Relaxed surfaces of OsRu3Si4 (Im-3m)

Miller indices refer to the conventional cell with roughly a = 5.9 Å. A slab's termination, or an adsorbate's site, needn't be the most stable one. Unless it was free, the lattice is the bulk crystal's, which may come from another functional.

A (110) slab (3 Os, 9 Ru and 12 Si atoms), relaxed in r2SCAN with the first 8 atoms held:
24
Lattice="5.0566 0 0 -1.6855 4.7674 0 0 0 24.7417" pbc="T T F"
Si 0.843 1.192 11.339
Ru 3.371 1.192 11.339
Ru 0 3.576 11.339
Si 2.528 3.576 11.339
Os 0 0 13.403
Si 2.528 0 13.403
Si -0.843 2.384 13.403
Ru 1.686 2.384 13.403
Si 0.854 1.208 7.173
Si 2.517 3.559 7.173
Ru 3.383 1.183 7.298
Ru -0.012 3.584 7.298
Si 2.528 0 9.229
Si -0.843 2.384 9.229
Ru 0 0 9.332
Os 1.686 2.384 9.315
Ru 3.373 1.191 15.414
Ru -0.002 3.577 15.414
Si 0.843 1.192 15.507
Si 2.528 3.576 15.507
Ru 0 0 17.434
Os 1.686 2.384 17.443
Si 2.528 0 17.583
Si -0.843 2.384 17.583

A (100) slab (4 Os, 12 Ru and 16 Si atoms), relaxed in r2SCAN:
32
Lattice="5.8389 0 0 0 5.8389 0 0 0 26.0977" pbc="T T F"
Si 4.384 1.455 7.539
Si 1.455 4.384 7.539
Os 0 0 8.743
Ru 2.919 0 8.738
Ru 0 2.919 8.738
Ru 2.919 2.919 8.716
Si 1.47 1.47 9.96
Si 4.369 4.369 9.96
Si 4.376 1.463 10.175
Si 1.463 4.376 10.175
Ru 0 0 11.615
Ru 2.919 0 11.609
Ru 0 2.919 11.609
Os 2.919 2.919 11.597
Si 1.458 1.458 13.012
Si 4.381 4.381 13.012
Si 4.378 1.461 13.085
Si 1.461 4.378 13.085
Os 0 0 14.501
Ru 2.919 0 14.489
Ru 0 2.919 14.489
Ru 2.919 2.919 14.483
Si 1.456 1.456 15.922
Si 4.383 4.383 15.922
Si 4.389 1.45 16.137
Si 1.45 4.389 16.137
Ru 0 0 17.382
Ru 2.919 0 17.36
Ru 0 2.919 17.36
Os 2.919 2.919 17.355
Si 1.464 1.464 18.559
Si 4.375 4.375 18.559

A (211) slab (5 Os, 15 Ru and 20 Si atoms), relaxed in r2SCAN:
40
Lattice="5.0566 0 0 0 8.2574 0 0 0 26.3385" pbc="T T F"
Si 4.22 2.103 7.335
Ru 1.746 2.061 7.41
Si 2.494 4.133 8.378
Si 2.471 8.246 8.399
Ru 4.988 0.054 8.509
Os 5.017 4.09 8.534
Si 0.856 6.211 9.399
Si 0.805 2.059 9.602
Ru 3.318 6.186 9.59
Ru 3.322 2.06 9.731
Ru 1.674 4.146 10.833
Si 4.192 4.13 10.787
Os 1.66 8.233 10.818
Si 4.187 8.239 10.771
Si 2.526 6.187 11.924
Ru 0.007 2.059 11.991
Si 2.503 2.063 12.006
Ru 5.034 6.191 12.003
Si 0.843 4.137 13.169
Os 3.371 4.126 13.169
Si 0.843 8.239 13.169
Ru 3.371 8.254 13.169
Ru 1.678 2.059 14.347
Si 4.239 2.063 14.333
Ru 1.708 6.191 14.336
Si 4.217 6.187 14.414
Ru 0.012 4.146 15.506
Os 0.026 8.233 15.52
Si 2.55 4.13 15.552
Si 2.555 8.239 15.568
Ru 3.42 2.06 16.607
Si 0.88 2.059 16.737
Ru 3.424 6.186 16.749
Si 0.829 6.211 16.94
Ru 1.754 0.054 17.829
Os 1.725 4.09 17.805
Si 4.271 8.246 17.94
Si 4.248 4.133 17.96
Ru 4.996 2.061 18.929
Si 2.522 2.103 19.003

A (321) slab (7 Os, 21 Ru and 28 Si atoms), relaxed in r2SCAN with the first 24 atoms held:
56
Lattice="5.0566 0 0 -1.6855 12.6134 0 0 0 26.1237" pbc="T T F"
Si 0.843 0.45 11.111
Ru 3.371 0.45 11.111
Ru 0 6.757 11.111
Si 2.528 6.757 11.111
Si 0.843 4.505 11.891
Ru 3.371 4.505 11.891
Os 0 10.811 11.891
Si 2.528 10.811 11.891
Ru 1.686 2.252 12.672
Si 4.214 2.252 12.672
Si 0.843 8.559 12.672
Ru 3.371 8.559 12.672
Ru 0 0 13.452
Si 2.528 0 13.452
Si -0.843 6.307 13.452
Os 1.686 6.307 13.452
Ru 0 4.054 14.232
Si 2.528 4.054 14.232
Si -0.843 10.361 14.232
Ru 1.686 10.361 14.232
Si 0.843 1.802 15.012
Os 3.371 1.802 15.012
Ru 0 8.109 15.012
Si 2.528 8.109 15.012
Si -0.821 11.647 7.311
Os 1.74 11.64 7.41
Si 2.498 9.415 7.98
Ru -0.019 9.417 8.112
Si 0.814 7.152 8.707
Si 4.193 0.891 8.751
Ru 1.65 0.828 8.873
Os 3.338 7.217 8.859
Si 4.213 4.949 9.49
Ru 1.675 4.994 9.64
Si 0.821 11.24 9.558
Ru 3.367 11.219 9.659
Si 2.514 2.745 10.153
Os -0.059 2.71 10.32
Si -0.86 8.977 10.313
Ru 1.664 9.01 10.397
Ru 0.018 12.16 15.725
Ru 3.429 5.852 15.795
Si 2.542 12.2 15.818
Si 0.868 5.821 15.921
Ru 1.695 3.574 16.489
Os 3.373 9.951 16.478
Si 4.214 3.605 16.628
Si 0.854 9.924 16.583
Ru 0.041 1.333 17.266
Ru 1.717 7.718 17.254
Si 2.568 1.42 17.393
Si -0.828 7.672 17.374
Ru 1.679 11.759 18.018
Si -0.839 11.721 18.129
Ru -0.072 9.515 18.736
Si 2.479 9.527 18.795
